Relaxed crystal structures

CrVF5 (C2/c), relaxed in PBE+U:
{"group": "C2/c", "cell": {"a": 8.207, "b": 7.684, "c": 7.797, "beta": 125.92}, "sites": [["V", "4a", 0, 0, 0], ["Cr", "4b", 0, 0.5, 0], ["F", "4e", 0, 0.0528, 0.25], ["F", "8f", 0.295, -0.0185, 0.1844], ["F", "8f", 0.0181, 0.2467, -0.0345]]}

CrTiF5 (C2/c), relaxed in r2SCAN:
{"group": "C2/c", "cell": {"a": 8.077, "b": 7.584, "c": 7.761, "beta": 125.62}, "sites": [["Ti", "4a", 0, 0, 0], ["Cr", "4b", 0, 0.5, 0], ["F", "4e", 0, 0.0522, 0.25], ["F", "8f", 0.3025, -0.0202, 0.1898], ["F", "8f", 0.0299, 0.2479, -0.0284]]}

MnRuF5 (C2/c), relaxed in r2SCAN:
{"group": "C2/c", "cell": {"a": 8.755, "b": 6.397, "c": 7.513, "beta": 115.31}, "sites": [["Mn", "4e", 0, 0.4669, 0.25], ["Ru", "4a", 0, 0, 0], ["F", "4e", 0, 0.123, 0.25], ["F", "8f", 0.0192, 0.3049, 0.963], ["F", "8f", 0.2465, 0.035, 0.635]]}

CuCrF5 (C2/c), relaxed in r2SCAN:
{"group": "C2/c", "cell": {"a": 7.782, "b": 7.215, "c": 7.363, "beta": 125.36}, "sites": [["Cr", "4a", 0, 0, 0], ["Cu", "4b", 0, 0.5, 0], ["F", "4e", 0, 0.0707, 0.25], ["F", "8f", 0.2982, -0.0313, 0.1845], ["F", "8f", 0.035, 0.251, -0.0433]]}

CuMnF5 (C2/c), relaxed in r2SCAN:
{"group": "C2/c", "cell": {"a": 7.742, "b": 7.45, "c": 7.62, "beta": 126.48}, "sites": [["Mn", "4a", 0, 0, 0], ["Cu", "4b", 0, 0.5, 0], ["F", "4e", 0, 0.0382, 0.25], ["F", "8f", 0.2969, -0.0173, 0.1808], ["F", "8f", 0.0201, 0.2518, -0.0228]]}

CuMnF5 (P-1), relaxed in r2SCAN:
{"group": "P-1", "cell": {"a": 5.28, "b": 5.438, "c": 7.526, "alpha": 63.88, "beta": 114.83, "gamma": 94.34}, "sites": [["Mn", "1a", 0, 0, 0], ["Mn", "1b", 0, 0, 0.5], ["Cu", "1e", 0.5, 0.5, 0], ["Cu", "1h", 0.5, 0.5, 0.5], ["F", "2i", 0.0612, 0.0637, 0.2624], ["F", "2i", 0.2489, 0.6754, 0.184], ["F", "2i", 0.6728, 0.2958, 0.3088], ["F", "2i", 0.2958, 0.1998, 0.9791], ["F", "2i", 0.2419, 0.262, 0.553]]}

MnPdF5 (P-1), relaxed in r2SCAN:
{"group": "P-1", "cell": {"a": 5.695, "b": 5.568, "c": 7.592, "alpha": 63.81, "beta": 118.09, "gamma": 98.72}, "sites": [["Mn", "1a", 0, 0, 0], ["Mn", "1b", 0, 0, 0.5], ["Pd", "1e", 0.5, 0.5, 0], ["Pd", "1h", 0.5, 0.5, 0.5], ["F", "2i", 0.0624, 0.0697, 0.2664], ["F", "2i", 0.1952, 0.6656, 0.1928], ["F", "2i", 0.7309, 0.3086, 0.3188], ["F", "2i", 0.3135, 0.1634, 1.0075], ["F", "2i", 0.2711, 0.2271, 0.5963]]}

ZnMnF5 (P-1), relaxed in r2SCAN:
{"group": "P-1", "cell": {"a": 5.167, "b": 5.431, "c": 7.239, "alpha": 66.28, "beta": 110.72, "gamma": 92.22}, "sites": [["Mn", "1a", 0, 0, 0], ["Mn", "1b", 0, 0, 0.5], ["Zn", "1e", 0.5, 0.5, 0], ["Zn", "1h", 0.5, 0.5, 0.5], ["F", "2i", -0.0121, 0.1486, 0.2171], ["F", "2i", 0.2283, 0.6917, 0.1991], ["F", "2i", 0.636, 0.3178, 0.3393], ["F", "2i", 0.3108, 0.1957, 0.9905], ["F", "2i", 0.2352, 0.2377, 0.565]]}
